Relaxed structures from a DFT study of a free-standing (112) film of 8 cation layers cut from tetragonal (P42/nmc) HfO2; indexed on a 3.6 × 3.6 × 5.2 Å cell, at +3% biaxial strain, bare

They can include metastable forms, forms that only their symmetry keeps from distorting, and reference structures, such as a clean host or a free molecule. Many lattices were held, and may come from another functional. Learned potentials proposed many of the starting structures, and made any amorphous part.

A bulk crystal (HfO2), relaxed in r2SCAN+rVV10 with the lattice of the film's plane held:
{"group": "C2/c", "cell": {"a": 5.022, "b": 5.193, "c": 5.182, "beta": 93.42}, "sites": [["Hf", "4e", 0, 0.269, 0.25], ["O", "8f", 0.2495, 0.496, 0.5563]]}

A film (16 Hf and 32 O atoms), relaxed in r2SCAN+rVV10:
48
Lattice="5.1933 0 0 0 7.4287 0 0 0 28.9" pbc="T T F"
O 2.32 0.87 6.989
O 2.895 4.584 6.989
Hf 2.763 2.705 7.679
Hf 2.452 6.42 7.679
O 4.541 2.207 8.19
O 0.673 5.921 8.19
O 1.84 3.001 9.429
O 3.374 6.716 9.428
Hf 0.041 2.144 10.034
Hf 5.174 5.858 10.034
O 0.878 0.323 10.297
O 4.335 4.038 10.297
O 3.535 1.669 11.152
O 1.678 5.384 11.151
Hf 2.643 3.623 11.393
Hf 2.569 7.338 11.394
O 0.944 2.606 11.951
O 4.268 6.319 11.95
O 3.51 3.687 13.219
O 1.699 7.4 13.219
Hf 0.021 2.651 13.76
Hf 5.187 6.366 13.761
O 4.293 0.863 13.998
O 0.912 4.577 13.999
O 1.697 2.247 14.902
O 3.509 5.961 14.902
Hf 2.616 0.459 15.14
Hf 2.589 4.173 15.14
O 4.293 3.137 15.681
O 0.911 6.853 15.682
O 1.667 4.218 16.95
O 3.537 0.505 16.95
Hf 5.161 3.2 17.506
Hf 0.042 6.914 17.507
O 0.933 1.44 17.749
O 4.269 5.155 17.749
O 3.469 2.786 18.604
O 1.734 6.5 18.603
Hf 2.63 0.966 18.867
Hf 2.57 4.679 18.866
O 4.429 0.106 19.472
O 0.772 3.822 19.472
O 1.937 0.903 20.71
O 3.263 4.617 20.71
Hf 0.159 0.403 21.221
Hf 5.041 4.118 21.221
O 4.908 2.238 21.91
O 0.292 5.952 21.911

A film (16 Hf and 32 O atoms), relaxed in r2SCAN+rVV10:
48
Lattice="5.1933 0 0 0 7.4287 0 0 0 27.4" pbc="T T F"
O 2.888 5.772 6.988
O 1.692 2.158 7.569
O 4.273 2.711 7.593
O 0.432 6.534 7.632
Hf 2.087 0.121 7.704
Hf 2.767 3.97 7.752
Hf 0.198 2.506 9.177
O 1.273 4.277 9.174
O 3.427 7.42 9.182
Hf 5.024 6.143 9.445
O 3.834 4.403 9.508
O 1.038 0.625 9.554
O 4.142 2.002 10.782
O 1.171 6.025 11.007
Hf 2.64 0.633 11.066
Hf 2.449 4.451 11.135
O 1.475 2.64 11.211
O 3.778 6.276 11.381
O 1.245 0.522 12.625
O 3.767 3.932 12.619
Hf 5.161 2.392 12.73
Hf 0.059 6.312 12.882
O 3.851 0.798 13.003
O 1.224 4.573 13.025
O 1.289 2.322 14.384
O 3.805 5.983 14.377
Hf 2.67 4.219 14.507
Hf 2.571 0.711 14.673
O 3.883 2.593 14.752
O 1.154 6.631 14.773
O 1.198 4.274 16.011
O 4.074 0.48 16.191
Hf 0.057 2.492 16.331
Hf 5.051 6.095 16.26
O 3.787 4.51 16.384
O 1.552 1.121 16.619
O 3.646 2.493 17.841
Hf 2.442 4.408 17.946
O 1.245 6.145 17.885
Hf 2.806 0.613 18.219
O 0.839 3.139 18.215
O 3.877 6.265 18.221
Hf 0.182 6.577 19.642
Hf 4.694 3 19.692
O 1.689 0.405 19.804
O 4.302 0.961 19.822
O 3.037 4.013 19.762
O 0.299 4.778 20.412
